Relaxed surfaces of RbTlCa6Nb16O32 (P1)

Miller indices refer to the conventional cell with roughly a = 24.8 Å, b = 5.9 Å, c = 5.1 Å, alpha = 90.0°, beta = 91.6°, gamma = 93.4°. A slab's termination, or an adsorbate's site, needn't be the most stable one. Unless it was free, the lattice is the bulk crystal's, which may come from another functional.

A (100) slab (6 Ca, 16 Nb, 32 O, 1 Rb and 1 Tl atoms), relaxed in r2SCAN with the first 38 atoms held:
56
Lattice="5.1051 0 0 0.0006 5.8693 0 0 0 40.5596" pbc="T T F"
O 1.643 2.22 12.68
O 4.2 3.66 12.677
O 4.192 0.695 12.759
O 1.639 5.179 12.76
Ca 2.555 1.082 14.357
Ca 0.005 4.79 14.357
O 0.913 0.699 15.979
O 3.466 5.172 15.979
O 3.464 2.219 16.068
O 0.912 3.651 16.068
Nb 4.316 0.738 17.312
Nb 1.763 2.198 17.332
Nb 4.316 3.673 17.332
Nb 1.764 5.132 17.313
O 0.913 0.714 18.578
O 3.466 5.156 18.578
O 3.464 2.238 18.67
O 0.912 3.632 18.67
Ca 0 1.846 20.275
Ca 2.553 4.024 20.275
O 1.641 2.238 21.881
O 4.194 3.632 21.881
O 4.192 0.714 21.972
O 1.64 5.156 21.972
Nb 0.789 0.738 23.238
Nb 3.342 2.197 23.219
Nb 0.79 3.673 23.219
Nb 3.342 5.132 23.238
O 1.641 2.219 24.482
O 4.194 3.651 24.482
O 4.192 0.698 24.572
O 1.64 5.172 24.572
Ca 2.547 1.08 26.194
Ca 5.102 4.79 26.192
O 0.915 0.689 27.796
O 3.468 5.175 27.792
O 3.461 2.206 27.874
O 0.913 3.649 27.864
Rb 5.064 5.159 8.183
O 4.193 0.718 10.209
O 1.638 2.198 10.197
O 4.2 3.687 10.185
O 1.639 5.151 10.206
Nb 0.782 0.76 11.425
Nb 3.354 2.212 11.398
Nb 0.805 3.656 11.412
Nb 3.324 5.126 11.427
Nb 4.342 0.741 29.126
Nb 1.748 2.217 29.135
Nb 1.768 5.103 29.122
Nb 4.306 3.657 29.159
O 0.917 3.669 30.337
O 0.939 0.718 30.351
O 3.449 2.16 30.374
O 3.456 5.169 30.352
Tl 2.606 0.718 32.27

A (10-1) slab (18 Ca, 48 Nb, 96 O, 3 Rb and 3 Tl atoms), relaxed in r2SCAN with the first 98 atoms held:
168
Lattice="5.8693 0 0 -1.466 25.1112 0 0 0 32.9758" pbc="T T F"
O 5.176 8.903 12.301
O 2.206 8.983 12.28
Rb 3.684 13.891 12.475
Nb -0.714 17.425 12.526
Nb 0.732 23.417 12.457
Nb 3.667 23.398 12.461
Nb 2.198 17.417 12.551
Ca 4.025 1.342 12.718
Nb 0.743 10.379 12.914
Nb 3.658 10.367 12.891
Nb 2.198 4.379 12.979
Nb 5.133 4.398 12.976
O 3.714 18.894 13.137
O 0.754 18.817 13.154
O 3.652 5.772 13.597
O 0.699 5.86 13.579
O 0.733 16.364 13.594
O 3.686 16.394 13.588
Ca -0.383 20.628 13.759
O 3.691 24.943 13.914
O 0.773 25.033 13.897
O 0.715 3.301 14.035
O 3.633 3.211 14.052
Ca 4.791 7.615 14.191
O 0.718 11.866 14.368
O 3.671 11.867 14.362
O 3.707 22.384 14.371
O 0.754 22.472 14.353
O 0.691 9.355 14.813
O 3.65 9.422 14.799
Nb 3.661 17.869 15.035
Nb -0.727 23.846 14.974
Nb 2.208 23.865 14.97
Nb 0.746 17.874 15.063
Ca 1.847 1.79 15.231
Nb 2.209 10.826 15.401
Nb 5.115 10.818 15.426
Tl 0.737 14.343 15.37
Nb 0.739 4.845 15.489
Nb 3.674 4.827 15.492
O -0.77 19.341 15.651
O 2.195 19.262 15.672
O 2.22 6.22 16.11
O 5.173 6.307 16.092
O -0.736 16.825 16.095
O 2.21 16.805 16.105
Ca 3.325 21.076 16.273
O 0.716 0.279 16.427
O 3.633 0.369 16.41
O 5.157 3.748 16.548
O 2.239 3.659 16.565
Ca 1.081 8.064 16.702
O 2.195 12.334 16.87
O 5.141 12.314 16.88
O -0.766 22.832 16.884
O 2.186 22.919 16.866
O 5.177 9.798 17.327
O 2.207 9.878 17.306
Rb 3.684 14.786 17.501
Nb 0.733 24.312 17.483
Nb 3.667 24.294 17.487
Nb -0.713 18.32 17.552
Nb 2.198 18.312 17.577
Ca 4.025 2.238 17.744
Nb 0.744 11.274 17.94
Nb 3.658 11.262 17.917
Nb 2.198 5.274 18.005
Nb 5.133 5.293 18.002
O 0.755 19.712 18.18
O 3.715 19.789 18.163
O 3.652 6.667 18.623
O 0.699 6.755 18.605
O 0.733 17.259 18.62
O 3.686 17.289 18.614
Ca -0.383 21.523 18.785
O 5.157 0.727 18.94
O 2.24 0.817 18.923
O 3.633 4.106 19.078
O 0.716 4.196 19.061
Ca 4.792 8.51 19.217
O 0.719 12.761 19.394
O 3.672 12.762 19.388
O 3.708 23.279 19.397
O 0.755 23.367 19.379
O 0.691 10.25 19.839
O 3.65 10.317 19.825
Nb -0.726 24.741 20
Nb 2.209 24.76 19.996
Nb 0.747 18.769 20.089
Nb 3.662 18.764 20.061
Ca 1.848 2.685 20.257
Nb 2.209 11.721 20.427
Tl 0.737 15.238 20.396
Nb 0.74 5.741 20.515
Nb 3.674 5.722 20.518
Nb 5.115 11.713 20.452
O -0.769 20.236 20.677
O 2.196 20.157 20.698
Nb 5.111 3.429 8.095
Nb 2.179 3.514 8.079
O 3.689 4.886 8.549
O 0.659 4.88 8.559
O 0.751 2.316 9.028
O 3.592 2.325 9.038
Ca 4.954 6.763 9.172
O 0.726 10.814 9.41
O 3.667 10.861 9.465
O 0.636 8.358 9.892
O 3.672 8.423 9.911
Tl 0.755 13.029 10.136
Nb 0.718 17.095 10.118
Nb 3.662 17.059 10.094
Ca 1.978 0.79 10.274
Nb 2.235 9.833 10.308
Nb 5.102 9.84 10.36
Nb 0.737 3.911 10.486
Nb 3.671 3.934 10.481
O -0.792 18.463 10.584
O 2.213 18.455 10.59
O -0.744 15.937 10.953
O 2.197 15.94 10.958
O 2.206 5.29 11.084
O 5.175 5.38 11.053
Ca 3.425 20.299 11.301
O 2.24 2.755 11.54
O 5.145 2.86 11.533
O -0.728 24.479 11.465
O 2.114 24.625 11.49
Ca 1.129 7.166 11.718
O 2.175 11.395 11.771
O 5.158 11.387 11.797
O 2.204 22.067 11.894
O -0.824 21.939 11.972
O 5.228 7.198 21.003
O 2.202 7.07 21.081
O 2.224 17.744 21.183
O -0.749 17.752 21.161
Ca 3.28 21.964 21.261
O 0.728 1.167 21.444
O 3.633 1.271 21.437
O 2.293 4.514 21.486
O 5.134 4.659 21.511
Ca 0.973 8.835 21.67
O -0.767 23.757 21.921
O 2.201 23.846 21.89
O -0.737 13.203 22.075
O 2.228 13.201 22.073
O 2.188 10.661 22.37
O 5.205 10.65 22.374
Nb 2.202 0.09 22.494
Nb 5.136 0.112 22.49
Nb -0.706 19.264 22.63
Ca 3.897 3.234 22.702
Rb 3.672 15.806 22.731
Nb 2.178 19.267 22.681
Nb 3.69 11.992 22.88
Nb 0.744 12.055 22.899
O 0.736 20.678 23.095
O 3.777 20.771 23.08
O 0.74 18.241 23.504
O 3.679 18.321 23.545
Ca -0.535 22.353 23.796
O 2.281 1.696 23.942
O 5.122 1.705 23.95
O 0.718 24.246 24.425
O 3.747 24.253 24.415
Nb 3.694 0.506 24.897
Nb 0.761 0.59 24.881

A (1-21) slab (30 Ca, 80 Nb, 160 O, 5 Rb and 5 Tl atoms), relaxed in r2SCAN with the first 122 atoms held:
280
Lattice="11.7774 0 0 -5.7657 24.7754 0 0 0 29.7739" pbc="T T F"
O -0.282 9.562 12.191
O 2.652 9.56 12.209
O 5.595 9.584 12.199
O 8.545 9.564 12.19
Ca 6.978 18.309 12.262
Ca 4.247 5.384 12.435
O -3.197 14.146 12.495
O -0.27 14.13 12.506
O 2.683 14.114 12.509
O 5.629 14.109 12.499
O -3.188 16.683 12.633
O 2.691 16.603 12.652
O 5.626 16.597 12.677
O -0.284 16.677 12.705
Ca 1.081 24.214 12.656
Ca 0.96 5.343 13.034
Tl 3.894 11.773 13.048
Nb -3.104 21.22 13.034
Nb -0.156 21.22 13.027
Nb 2.785 21.239 13.036
Nb 5.733 21.239 13.029
O 8.465 1.009 13.238
O 11.372 1.005 13.302
O 2.566 1.099 13.258
O 5.491 1.097 13.292
O 8.455 3.604 13.425
O 2.574 3.694 13.414
Nb -1.75 15.286 13.432
Nb 1.212 15.29 13.41
Nb 4.173 15.286 13.429
Nb 7.109 15.276 13.441
O -0.395 3.602 13.455
O 5.483 3.69 13.476
Nb -0.297 8.236 13.81
Nb 2.662 8.234 13.83
Nb 5.624 8.244 13.805
Nb 8.545 8.248 13.794
O -1.608 19.835 13.759
O 1.3 19.831 13.821
O -4.581 19.922 13.81
O 4.27 19.924 13.78
O -1.617 22.428 13.943
O 4.28 22.52 13.934
O 1.308 22.426 13.977
O -4.59 22.516 13.997
Rb -0.103 11.765 14.123
Nb 1.09 2.287 14.2
Nb 4.03 2.306 14.208
Nb 6.979 2.306 14.201
Nb 9.919 2.287 14.207
Ca 2.915 18.181 14.2
O 4.161 6.848 14.531
O 7.063 6.847 14.604
O 1.184 6.917 14.586
O 10.026 6.928 14.563
Ca -2.972 24.087 14.58
O -1.757 9.417 14.738
O 1.194 9.397 14.729
O 4.144 9.395 14.73
O 7.078 9.393 14.748
Ca -0.374 18.142 14.801
Ca 8.673 5.218 14.973
O -1.722 13.942 15.037
O 7.109 13.948 15.047
O 1.229 13.979 15.033
O 4.156 13.964 15.045
O -1.725 16.431 15.215
O 7.117 16.436 15.191
O 1.238 16.516 15.172
O 4.142 16.511 15.244
Ca 5.507 24.047 15.194
Ca 5.386 5.177 15.572
Tl 8.32 11.607 15.587
Nb -4.567 21.072 15.574
Nb -1.618 21.072 15.567
Nb 1.322 21.053 15.573
Nb 4.27 21.053 15.566
O 1.113 0.843 15.777
O 4.021 0.838 15.84
O 6.992 0.933 15.797
O 9.917 0.93 15.831
Nb 5.637 15.123 15.949
O 1.104 3.437 15.964
O 4.031 3.435 15.994
O 7 3.527 15.953
O 9.909 3.524 16.015
Nb -3.178 15.119 15.967
Nb -0.242 15.109 15.98
Nb 2.676 15.119 15.97
Nb -1.728 8.077 16.344
Nb 1.193 8.082 16.333
Nb 4.129 8.069 16.349
O 2.818 19.669 16.298
O -3.082 19.757 16.318
O -0.155 19.755 16.349
Nb 7.088 8.067 16.369
O 5.726 19.665 16.36
O -0.164 22.35 16.536
O 2.809 22.262 16.482
O 5.734 22.26 16.516
O -3.072 22.354 16.472
Nb -0.373 2.139 16.739
Nb 2.567 2.12 16.745
Nb 5.516 2.12 16.738
Nb 8.456 2.139 16.747
Rb 4.323 11.599 16.662
Ca 7.341 18.014 16.738
O -0.288 6.681 17.143
O 8.587 6.681 17.07
O 2.675 6.761 17.102
O 5.61 6.75 17.124
Ca 1.454 23.921 17.118
O -0.273 9.227 17.286
O 5.62 9.231 17.268
O 8.569 9.229 17.269
O 2.669 9.25 17.277
Ca 4.052 17.975 17.339
Ca 1.322 5.051 17.512
O -3.196 13.797 17.584
O -0.243 13.781 17.586
O 2.704 13.776 17.576
O 5.655 13.813 17.572
Nb -3.121 21.563 8.077
Nb -0.197 21.569 8.069
Nb 2.769 21.575 8.079
Nb 5.692 21.567 8.071
O 4.207 20.136 8.702
O -4.635 20.202 8.664
O 1.316 20.248 8.722
O -1.647 20.306 8.721
Nb 2.649 8.419 8.826
Nb -0.317 8.486 8.807
Nb 5.591 8.454 8.836
Nb 8.551 8.48 8.823
O 1.253 22.845 8.842
O 4.243 22.735 8.889
O -4.574 22.793 8.896
O -1.686 22.907 8.888
Rb 2.874 12.234 9.108
Ca 5.763 18.42 9.331
O 1.124 7.145 9.436
O 9.983 7.091 9.464
O 4.132 7.206 9.477
O 7.094 7.164 9.471
O 1.196 9.687 9.492
O 4.107 9.694 9.48
O 7.065 9.69 9.527
O -1.77 9.687 9.565
Ca -0.137 24.484 9.74
Ca 2.414 18.451 9.785
O 4.147 14.383 10.035
Ca -0.267 5.443 10.142
O 1.209 14.241 10.105
O -1.743 14.254 10.135
O 7.071 14.435 10.056
O 4.145 16.926 10.149
O -1.728 16.698 10.227
O 1.215 16.733 10.237
Ca -3.508 24.422 10.197
O 7.022 16.928 10.336
Nb -4.588 21.353 10.498
Nb -1.651 21.42 10.505
Nb 4.24 21.383 10.503
Nb 1.3 21.45 10.504
Ca 8.153 5.431 10.595
Tl -0.513 12.189 10.57
O 4.016 1.121 10.754
O 9.925 1.337 10.831
O 1.065 1.356 10.811
Nb -3.197 15.446 10.824
Nb -0.239 15.437 10.846
O 6.921 1.073 10.926
O 9.907 3.907 10.947
Nb 2.674 15.438 10.876
Nb 5.586 15.477 10.853
O 4.038 3.699 11.011
O 6.956 3.655 10.957
O 1.036 3.922 11.11
O 5.724 19.997 11.221
O -0.155 20.121 11.232
Nb -1.763 8.395 11.298
Nb 1.194 8.392 11.284
Nb 4.122 8.4 11.278
Nb 7.061 8.411 11.29
Rb 7.258 11.987 11.288
O -3.119 20.011 11.286
O 2.752 20.115 11.263
O -3.137 22.581 11.432
O 5.739 22.577 11.397
O -0.168 22.704 11.403
O 2.765 22.681 11.466
Ca -1.505 18.324 11.632
Nb 5.478 2.411 11.663
Nb 8.439 2.438 11.655
Nb -0.406 2.517 11.669
Nb 2.553 2.488 11.658
O -0.277 7.003 11.987
O 5.619 7.09 12.021
O 8.534 7.084 12.037
Ca 4.386 24.288 11.988
O 2.632 7.013 12.066
O -0.222 16.267 17.743
O 5.664 16.347 17.714
O 2.683 16.262 17.769
O -3.196 16.358 17.789
Ca -1.851 23.845 17.789
Ca 9.795 5.038 18.138
Nb -3.07 20.838 18.106
Nb -0.138 20.916 18.12
Nb 2.822 20.947 18.111
Nb 5.748 20.87 18.117
O 5.534 0.679 18.308
O 11.438 0.779 18.343
O 8.468 0.656 18.372
O 2.561 0.783 18.378
O 5.549 3.246 18.511
O 8.454 3.238 18.542
O -0.358 3.35 18.487
Tl 1.045 11.199 18.532
Nb 1.242 14.921 18.484
Nb 4.182 14.947 18.498
Nb -1.705 14.966 18.477
Nb 7.108 14.973 18.489
O 2.576 3.365 18.553
O -4.511 19.433 18.664
O -1.603 19.446 18.828
O 1.345 19.699 18.817
O 4.263 19.659 18.764
O 1.38 22.283 18.849
Nb 2.712 7.881 18.914
Nb 5.626 7.909 18.885
Nb 8.539 7.957 18.937
O -1.624 22.018 18.943
Nb -0.301 7.918 18.958
O -4.541 22.001 18.963
O 4.285 22.237 19.02
Rb 8.744 11.43 19.195
Ca 0.158 17.915 19.192
Nb 7 1.91 19.27
Nb 9.951 1.941 19.268
Nb 1.11 2.009 19.276
Nb 4.061 1.978 19.271
O 1.284 6.447 19.448
O 7.089 6.636 19.54
O 10.014 6.661 19.537
O 4.158 6.45 19.638
O -1.725 9.096 19.632
Ca -3.212 17.908 19.635
Ca 6.045 23.712 19.576
O 1.236 8.957 19.713
O 7.041 9.136 19.696
O 4.164 9.016 19.761
Ca 5.897 4.914 19.989
Ca 2.672 23.65 20.034
O -1.704 13.665 20.203
O 7.151 13.651 20.226
O 1.226 13.645 20.26
O 4.2 13.625 20.271
O 4.183 16.102 20.34
O 1.217 16.163 20.316
O 7.171 16.194 20.348
O -1.674 16.266 20.312
Ca 2.541 4.943 20.445
O 7.048 0.516 20.932
O 9.987 0.455 20.886
O 1.097 0.57 20.878
O 4.057 0.627 20.886
Tl 5.41 10.658 20.91
Nb 2.718 14.849 20.933
Nb 5.675 14.863 20.938
Nb -3.156 14.868 20.97
Nb -0.25 14.861 20.951
O 6.985 3.113 21.052
O 9.947 3.056 21.052
O 1.159 3.162 21.109
O 4.094 3.227 21.072
Nb -0.356 1.8 21.697
Nb 2.608 1.796 21.703
Nb 5.531 1.788 21.695
Nb 8.498 1.792 21.705

A (021) slab (30 Ca, 80 Nb, 160 O, 5 Rb and 5 Tl atoms), relaxed in r2SCAN with the first 122 atoms held:
280
Lattice="11.7764 0 0 -0.1219 24.7753 0 0 0 29.7741" pbc="T T F"
O 2.518 10.001 12.184
O 5.465 9.981 12.192
O 8.406 9.978 12.196
O 11.34 9.979 12.179
Ca 9.979 18.725 12.263
Ca 6.815 5.799 12.435
O 2.498 14.525 12.51
O 8.387 14.547 12.499
O 11.323 14.531 12.504
O 5.445 14.561 12.521
O 8.367 17.098 12.638
O 2.487 17.015 12.663
O 11.337 17.017 12.684
O 5.464 17.095 12.709
Ca 4.096 24.63 12.655
Ca 10.106 5.762 13.032
Tl 10.116 12.19 13.05
Nb 5.333 21.637 13.028
Nb 8.281 21.636 13.035
Nb 2.393 21.655 13.036
Nb 11.221 21.656 13.029
O 2.6 1.426 13.237
O 11.469 1.422 13.301
O 5.573 1.514 13.292
O 8.498 1.516 13.257
O 2.609 4.02 13.424
O 8.49 4.111 13.413
Nb 1.007 15.693 13.432
Nb 3.973 15.704 13.415
Nb 6.927 15.705 13.441
Nb 9.846 15.701 13.447
O 11.459 4.018 13.455
O 5.581 4.107 13.476
Nb 2.516 8.654 13.788
Nb 5.436 8.653 13.791
Nb 8.393 8.66 13.819
Nb 11.359 8.664 13.804
O 3.877 20.248 13.822
O 0.907 20.34 13.78
O 6.785 20.252 13.76
O 9.758 20.338 13.811
O 6.794 22.845 13.943
O 0.898 22.937 13.934
O 3.869 22.843 13.978
O 9.767 22.933 13.998
Rb 2.348 12.181 14.146
Nb 1.146 2.703 14.206
Nb 4.086 2.723 14.2
Nb 7.034 2.722 14.207
Nb 9.974 2.704 14.199
Ca 2.261 18.598 14.202
O 6.901 7.269 14.526
O 1.027 7.336 14.551
O 3.999 7.26 14.598
O 9.875 7.344 14.57
Ca 8.149 24.504 14.58
O 1.039 9.814 14.731
O 3.98 9.812 14.735
O 6.914 9.812 14.718
O 9.868 9.835 14.723
Ca 5.553 18.558 14.802
Ca 2.39 5.633 14.973
O 3.961 14.381 15.038
O 6.898 14.365 15.042
O 9.849 14.358 15.048
O 1.019 14.394 15.06
O 9.838 16.848 15.202
O 1.038 16.928 15.248
O 3.941 16.932 15.177
O 6.911 16.851 15.223
Ca 11.447 24.464 15.194
Ca 5.68 5.595 15.571
Tl 5.691 12.023 15.589
Nb 0.907 21.47 15.567
Nb 3.855 21.47 15.574
Nb 6.795 21.489 15.568
Nb 9.743 21.489 15.575
O 1.147 1.347 15.831
O 4.072 1.35 15.796
O 7.043 1.255 15.84
O 9.951 1.259 15.776
O 1.156 3.94 16.014
O 4.064 3.945 15.952
O 7.033 3.852 15.993
O 9.96 3.854 15.963
Nb 2.501 15.538 15.98
Nb 5.421 15.535 15.985
Nb 8.358 15.526 15.971
Nb 11.324 15.537 15.954
Nb 1.01 8.487 16.329
Nb 6.933 8.498 16.343
Nb 9.867 8.487 16.327
O 2.359 20.086 16.299
O 5.332 20.172 16.35
O 8.258 20.174 16.319
Nb 3.967 8.493 16.358
O 11.227 20.082 16.361
O 2.368 22.679 16.482
O 11.22 22.676 16.517
O 5.341 22.766 16.537
O 8.248 22.771 16.473
Nb 5.548 2.537 16.738
Nb 8.496 2.537 16.745
Nb 2.608 2.556 16.746
Nb 11.437 2.556 16.739
Rb 9.699 12.014 16.685
Ca 9.612 18.431 16.741
O 2.475 7.103 17.065
O 11.349 7.094 17.137
O 5.45 7.178 17.109
O 8.378 7.169 17.089
Ca 3.723 24.338 17.118
O 2.488 9.646 17.257
O 8.39 9.647 17.27
O 11.331 9.645 17.274
O 5.442 9.668 17.262
Ca 1.127 18.392 17.341
Ca 9.74 5.466 17.512
O 2.472 14.198 17.581
O 5.423 14.192 17.587
O 8.37 14.228 17.599
O 11.311 14.214 17.576
Nb 2.409 21.999 8.078
Nb 5.377 21.993 8.067
Nb 8.299 21.982 8.077
Nb 11.264 21.988 8.07
O 0.974 20.558 8.698
O 9.814 20.621 8.662
O 3.865 20.673 8.717
O 6.824 20.727 8.719
Nb 2.502 8.906 8.813
Nb 5.478 8.894 8.831
Nb 8.418 8.871 8.824
Nb 11.373 8.879 8.791
O 3.926 23.268 8.842
O 0.935 23.156 8.891
O 9.753 23.211 8.897
O 6.866 23.327 8.888
Rb 11.134 12.655 9.184
Ca 11.197 18.842 9.333
O 6.935 7.634 9.443
O 9.924 7.557 9.429
O 1.084 7.505 9.462
O 3.966 7.602 9.457
O 1.029 10.12 9.532
O 3.991 10.122 9.495
O 6.957 10.112 9.513
O 9.895 10.1 9.517
Ca 5.438 0.129 9.741
Ca 2.786 18.875 9.772
O 1.036 14.771 10.042
O 9.904 14.838 10.038
Ca 11.331 5.86 10.141
O 3.94 14.694 10.104
O 6.938 14.694 10.146
O 1.041 17.345 10.146
Ca 8.808 0.064 10.198
O 6.913 17.111 10.249
O 3.982 17.164 10.25
O 9.939 17.344 10.33
Tl 2.726 12.651 10.546
Nb 0.939 21.802 10.503
Nb 6.828 21.837 10.506
Nb 9.765 21.77 10.498
Nb 3.879 21.871 10.503
Ca 2.922 5.856 10.587
O 7.049 1.539 10.754
O 1.14 1.755 10.83
O 10 1.774 10.811
Nb 5.428 15.814 10.838
Nb 8.385 15.849 10.821
O 4.144 1.492 10.925
O 1.161 4.327 10.946
Nb 2.496 15.898 10.876
Nb 11.368 15.907 10.876
O 4.11 4.074 10.956
O 7.027 4.116 11.01
O 10.029 4.34 11.11
O 11.231 20.414 11.22
O 5.332 20.541 11.229
Nb 1.047 8.822 11.286
Nb 6.94 8.8 11.27
Nb 9.862 8.796 11.272
Nb 4 8.854 11.282
O 8.296 20.429 11.285
O 2.428 20.533 11.259
Rb 6.76 12.35 11.415
O 8.315 22.998 11.432
O 11.215 22.994 11.397
O 5.346 23.122 11.403
O 2.412 23.098 11.467
Ca 6.674 18.737 11.634
Nb 5.586 2.828 11.663
Nb 2.626 2.857 11.654
Nb 8.512 2.905 11.657
Nb 11.471 2.935 11.669
O 11.343 7.424 11.982
O 2.53 7.515 12.017
O 5.429 7.499 12.004
Ca 0.792 24.706 11.988
O 8.428 7.424 12.063
O 11.288 16.771 17.729
O 2.503 16.695 17.782
O 5.401 16.679 17.751
O 8.38 16.771 17.792
Ca 7.028 24.259 17.788
Nb 5.316 21.332 18.121
Nb 8.246 21.253 18.108
Nb 11.206 21.287 18.117
Nb 2.356 21.364 18.112
Ca 1.269 5.464 18.154
O 5.53 1.096 18.308
O 11.403 1.197 18.343
O 2.596 1.073 18.371
O 8.503 1.2 18.378
Tl 1.205 11.641 18.449
O 2.609 3.655 18.542
O 5.515 3.661 18.511
O 11.422 3.768 18.487
Nb 3.921 15.339 18.493
Nb 0.999 15.368 18.482
Nb 6.889 15.381 18.476
Nb 9.86 15.384 18.501
O 8.487 3.782 18.553
O 9.691 19.85 18.665
O 6.784 19.862 18.829
O 0.915 20.076 18.765
O 3.832 20.118 18.819
O 3.797 22.701 18.85
Nb 5.452 8.328 18.898
Nb 8.348 8.274 18.871
Nb 11.315 8.339 18.947
Nb 2.543 8.383 18.941
O 6.801 22.435 18.944
O 9.718 22.417 18.965
O 0.892 22.655 19.021
Rb 5.284 11.818 19.223
Ca 5.014 18.327 19.193
Nb 4.063 2.326 19.27
Nb 1.113 2.358 19.268
Nb 7.003 2.394 19.271
Nb 9.953 2.425 19.276
O 9.788 6.861 19.452
O 3.971 7.027 19.5
O 1.024 7.106 19.531
O 6.908 6.858 19.625
O 0.997 9.532 19.615
Ca 8.409 18.312 19.639
Ca 10.909 24.128 19.575
O 3.99 9.491 19.662
O 6.949 9.446 19.758
O 9.804 9.387 19.774
Ca 5.169 5.324 19.989
Ca 2.504 24.065 20.033
O 6.872 14.069 20.192
O 3.904 14.041 20.296
O 9.871 14.043 20.262
O 0.995 16.455 20.313
O 3.96 16.578 20.289
O 9.782 16.584 20.337
O 6.857 16.68 20.289
Ca 8.522 5.356 20.44
O 1.077 0.872 20.886
O 4.016 0.932 20.932
O 7.007 1.043 20.885
O 9.967 0.986 20.877
Tl 8.547 11.019 20.912
Nb 2.451 15.207 20.975
Nb 11.304 15.198 20.972
Nb 5.443 15.301 20.962
Nb 8.31 15.267 20.96
O 1.118 3.474 21.051
O 4.079 3.529 21.052
O 6.969 3.642 21.072
O 9.904 3.578 21.109
Nb 2.566 2.208 21.705
Nb 5.533 2.203 21.695
Nb 8.455 2.212 21.703
Nb 11.42 2.217 21.696
O 0.991 14.54 22.083

A (10-1) slab (18 Ca, 48 Nb, 96 O, 3 Rb and 3 Tl atoms), relaxed in r2SCAN with the first 98 atoms held:
168
Lattice="5.8693 0 0 -1.466 25.1112 0 0 0 32.9758" pbc="T T F"
O 0.69 8.46 12.3
O 3.649 8.526 12.286
Nb 3.661 16.974 12.522
Nb -0.727 22.951 12.461
Nb 2.208 22.97 12.457
Nb 0.746 16.979 12.55
Ca 1.847 0.895 12.718
Nb 2.208 9.931 12.888
Nb 5.114 9.923 12.913
Tl 0.736 13.448 12.857
Nb 3.673 3.931 12.979
Nb 0.739 3.95 12.976
O -0.77 18.446 13.138
O 2.195 18.367 13.159
O 2.219 5.324 13.597
O 5.172 5.412 13.579
O -0.736 15.93 13.582
O 2.209 15.91 13.592
Ca 3.325 20.181 13.76
O -0.751 24.496 13.914
O 2.167 24.585 13.897
O 5.156 2.853 14.035
O 2.239 2.764 14.052
Ca 1.08 7.169 14.189
O 2.194 11.439 14.357
O 5.14 11.419 14.367
O -0.767 21.936 14.371
O 2.186 22.024 14.353
O 5.176 8.903 14.814
O 2.206 8.983 14.793
Rb 3.684 13.891 14.988
Nb -0.714 17.425 15.039
Nb 0.732 23.417 14.97
Nb 3.667 23.398 14.974
Nb 2.198 17.417 15.064
Ca 4.025 1.342 15.231
Nb 0.743 10.379 15.427
Nb 3.658 10.367 15.404
Nb 2.198 4.379 15.492
Nb 5.133 4.398 15.489
O 3.714 18.894 15.65
O 0.754 18.817 15.667
O 3.652 5.772 16.11
O 0.699 5.86 16.092
O 0.733 16.364 16.107
O 3.686 16.394 16.101
Ca -0.383 20.628 16.272
O 3.691 24.943 16.427
O 0.773 25.033 16.41
O 0.715 3.301 16.548
O 3.633 3.211 16.565
Ca 4.791 7.615 16.704
O 0.718 11.866 16.881
O 3.671 11.867 16.875
O 3.707 22.384 16.884
O 0.754 22.472 16.866
O 0.691 9.355 17.326
O 3.65 9.422 17.312
Nb 3.661 17.869 17.548
Nb -0.727 23.846 17.487
Nb 2.208 23.865 17.483
Nb 0.746 17.874 17.576
Ca 1.847 1.79 17.744
Nb 2.209 10.826 17.914
Nb 5.115 10.818 17.939
Tl 0.737 14.343 17.883
Nb 0.739 4.845 18.002
Nb 3.674 4.827 18.005
O -0.77 19.341 18.164
O 2.195 19.262 18.185
O 2.22 6.22 18.623
O 5.173 6.307 18.605
O -0.736 16.825 18.608
O 2.21 16.805 18.618
Ca 3.325 21.076 18.786
O 0.716 0.279 18.94
O 3.633 0.369 18.923
O 2.239 3.659 19.078
O 5.157 3.748 19.061
Ca 1.081 8.064 19.215
O 2.195 12.334 19.383
O 5.141 12.314 19.393
O -0.766 22.832 19.397
O 2.186 22.919 19.379
O 5.177 9.798 19.84
O 2.207 9.878 19.819
Rb 3.684 14.786 20.014
Nb 0.733 24.312 19.996
Nb 3.667 24.294 20
Nb -0.713 18.32 20.065
Nb 2.198 18.312 20.09
Ca 4.025 2.238 20.257
Nb 3.658 11.262 20.43
Nb 2.198 5.274 20.518
Nb 5.133 5.293 20.515
Nb 0.744 11.274 20.453
O 0.755 19.712 20.693
O 3.715 19.789 20.676
Nb 0.759 3.001 8.094
Nb 3.691 3.085 8.079
O 5.21 4.448 8.563
O 2.18 4.456 8.554
O 2.279 1.893 9.032
O 5.119 1.884 9.023
Ca 0.92 6.349 9.183
O 5.114 10.407 9.446
O 2.211 10.47 9.474
Rb 3.709 12.781 9.704
O 5.226 7.939 9.898
O 2.172 8.032 9.87
Nb -0.715 16.638 10.081
Nb 2.23 16.69 10.097
Ca 3.899 0.351 10.274
Nb 3.645 9.399 10.312
Nb 0.741 9.461 10.343
Nb 2.2 3.496 10.481
Nb 5.135 3.474 10.486
O 0.73 18.033 10.599
O 3.741 18.039 10.6
O 0.765 15.503 10.913
O 3.677 15.499 10.913
O 0.697 4.94 11.057
O 3.667 4.851 11.089
Ca -0.492 19.857 11.304
O 3.631 2.312 11.537
O 0.727 2.416 11.53
O 3.668 24.033 11.465
O 0.827 24.178 11.49
Ca 4.756 6.729 11.722
O 0.713 10.943 11.828
O 3.675 10.926 11.792
O 0.735 21.621 11.894
O 3.761 21.493 11.972
O 0.643 6.753 21.005
O 3.671 6.625 21.083
O 0.731 17.313 21.202
O 3.69 17.322 21.16
Ca -0.357 21.52 21.246
O 5.145 0.716 21.446
O 2.241 0.82 21.439
O 3.579 4.066 21.486
O 0.739 4.211 21.511
Ca 4.893 8.393 21.679
O 3.71 23.302 21.919
O 0.739 23.392 21.887
O 0.731 12.743 22.018
O 3.64 12.742 22.026
O 0.663 10.231 22.399
O 3.68 10.237 22.401
Nb 2.206 24.747 22.494
Nb -0.728 24.771 22.49
Nb 3.668 18.786 22.621
Ca 1.974 2.783 22.702
Nb 0.761 18.883 22.651
Nb 2.173 11.591 22.862
Nb 5.125 11.647 22.876
O 2.242 20.221 23.106
O -0.812 20.309 23.076
Tl 0.696 15.767 23.353
O -0.693 17.831 23.542
O 2.18 17.771 23.513
Ca 3.494 21.902 23.799
O 3.594 1.241 23.942
O 0.754 1.251 23.951
O -0.804 23.796 24.414
O 2.226 23.789 24.423
Nb 2.182 0.049 24.897
Nb 5.113 0.134 24.882
